Relaxed surfaces of NbPO5 (P212121)

Miller indices refer to the conventional cell with roughly a = 11.2 Å, b = 5.3 Å, c = 6.6 Å. A slab's termination, or an adsorbate's site, needn't be the most stable one. Unless it was free, the lattice is the bulk crystal's, which may come from another functional.

A (100) slab (4 Nb, 20 O and 4 P atoms), relaxed in r2SCAN+rVV10:
28
Lattice="5.2747 0 0 0 6.6363 0 0 0 26.8298" pbc="T T F"
O 1.23 4.964 7.341
P 1.454 5.265 8.738
O 2.853 5.914 9.092
O 0.362 6.199 9.41
O 1.435 4.027 9.718
Nb 4.047 0.343 10.175
O 2.549 1.539 10.362
O 5.092 1.902 10.534
Nb 1.383 2.775 11.146
O 3.965 6.054 11.807
O 2.971 3.763 12.018
O 0.187 4.1 12.231
P 4.084 4.643 12.537
O 1.359 1.619 12.815
O 3.916 4.938 14.015
P 1.191 1.325 14.293
O 5.087 0.781 14.599
O 2.304 0.445 14.812
O 1.31 2.736 15.022
Nb 3.892 6.093 15.684
O 0.183 5.22 16.296
O 2.726 4.857 16.467
Nb 1.228 3.661 16.654
O 3.839 0.709 17.111
O 4.913 2.881 17.42
O 2.422 2.596 17.737
P 3.82 1.947 18.091
O 4.045 1.646 19.489
